Relaxed surfaces of La2IrCu (P21/m)

Miller indices refer to the conventional cell with roughly a = 5.9 Å, b = 4.4 Å, c = 8.0 Å, beta = 110.3°. A slab's termination, or an adsorbate's site, needn't be the most stable one. Unless it was free, the lattice is the bulk crystal's, which may come from another functional.

A (100) slab (6 Cu, 6 Ir and 12 La atoms), relaxed in r2SCAN:
24
Lattice="4.4186 0 0 0 7.9933 0 0 0 29.7945" pbc="T T F"
La 1.105 7.049 7.829
La 1.105 2.862 7.857
Cu 3.314 4.948 8.484
Ir 3.314 0.947 8.71
Ir 1.105 4.979 10.068
Cu 1.105 0.964 10.219
La 3.314 6.897 10.814
La 3.314 3.049 10.892
La 1.105 1.084 13.433
La 1.105 4.953 13.358
Ir 3.314 3.026 14.025
Cu 3.314 7.003 14.081
Cu 1.105 3.064 15.713
Ir 1.105 7.041 15.77
La 3.314 0.99 16.362
La 3.314 5.113 16.437
La 1.105 7.017 18.902
La 1.105 3.17 18.981
Cu 3.314 1.109 19.576
Ir 3.314 5.088 19.727
Ir 1.105 1.126 21.084
Cu 1.105 5.118 21.31
La 3.314 7.204 21.937
La 3.314 3.018 21.966

A (20-1) slab (8 Cu, 8 Ir and 16 La atoms), relaxed in r2SCAN:
32
Lattice="4.4186 0 0 0 14.9755 0 0 0 27.5268" pbc="T T F"
La 1.105 8.191 8.085
Cu 3.314 6.194 8.225
La 3.314 3.555 9.27
La 1.105 11.661 9.343
Ir 3.314 9.577 9.544
Ir 1.105 5.477 9.616
La 1.105 0.495 10.645
Cu 3.314 13.289 10.624
La 3.314 6.985 10.973
Cu 1.105 9.09 10.996
Ir 3.314 2.068 11.832
Ir 1.105 12.792 12.171
La 1.105 4.104 12.286
La 3.314 10.732 12.3
La 3.314 14.376 13.405
Cu 1.105 1.486 13.519
Cu 3.314 5.817 14.007
La 1.105 7.903 14.122
La 3.314 3.199 15.24
La 1.105 11.548 15.227
Ir 3.314 9.487 15.356
Ir 1.105 5.235 15.695
Cu 3.314 13.189 16.531
La 1.105 0.318 16.554
La 3.314 6.808 16.882
Cu 1.105 8.99 16.903
Ir 3.314 1.827 17.91
Ir 1.105 12.702 17.983
La 3.314 10.618 18.183
La 1.105 3.748 18.257
Cu 1.105 1.109 19.302
La 3.314 14.088 19.441

A (10-1) slab (6 Cu, 6 Ir and 12 La atoms), relaxed in r2SCAN:
24
Lattice="4.4186 0 0 0 8.1076 0 0 0 30.5128" pbc="T T F"
Cu 3.314 6.045 8.096
La 3.314 3.236 8.281
La 1.105 8.005 8.623
Ir 1.105 4.924 9.229
Ir 3.314 0.947 10.215
La 3.314 5.985 10.951
La 1.105 2.742 11.279
Cu 1.105 7.916 11.674
Cu 3.314 3.772 13.308
La 3.314 0.815 13.701
La 1.105 5.746 14.208
Ir 1.105 2.644 14.608
Ir 3.314 6.758 15.904
La 3.314 3.656 16.305
La 1.105 0.48 16.812
Cu 1.105 5.63 17.204
Cu 3.314 1.486 18.839
La 3.314 6.66 19.234
La 1.105 3.417 19.562
Ir 1.105 0.347 20.298
Ir 3.314 4.478 21.284
La 3.314 1.397 21.89
La 1.105 6.166 22.232
Cu 1.105 3.358 22.417

A (101) slab (6 Cu, 6 Ir and 12 La atoms), relaxed in r2SCAN:
24
Lattice="4.4186 0 0 0 11.4901 0 0 0 26.7027" pbc="T T F"
Cu 3.314 2.311 8.188
La 1.105 0.345 8.258
La 3.314 5.046 8.815
Ir 1.105 3.327 9.471
Ir 3.314 10.682 9.866
La 1.105 8.535 9.97
La 3.314 1.998 11.028
Cu 1.105 11.376 11.236
Cu 3.314 7 11.458
La 1.105 4.934 12.072
La 3.314 9.859 12.641
Ir 1.105 7.872 12.878
Ir 3.314 3.618 13.825
La 1.105 1.631 14.062
La 3.314 6.556 14.631
Cu 1.105 4.49 15.244
Cu 3.314 0.115 15.466
La 1.105 9.493 15.675
La 3.314 2.955 16.733
Ir 1.105 0.808 16.837
Ir 3.314 8.163 17.232
La 1.105 6.444 17.888
La 3.314 11.146 18.444
Cu 1.105 9.179 18.514
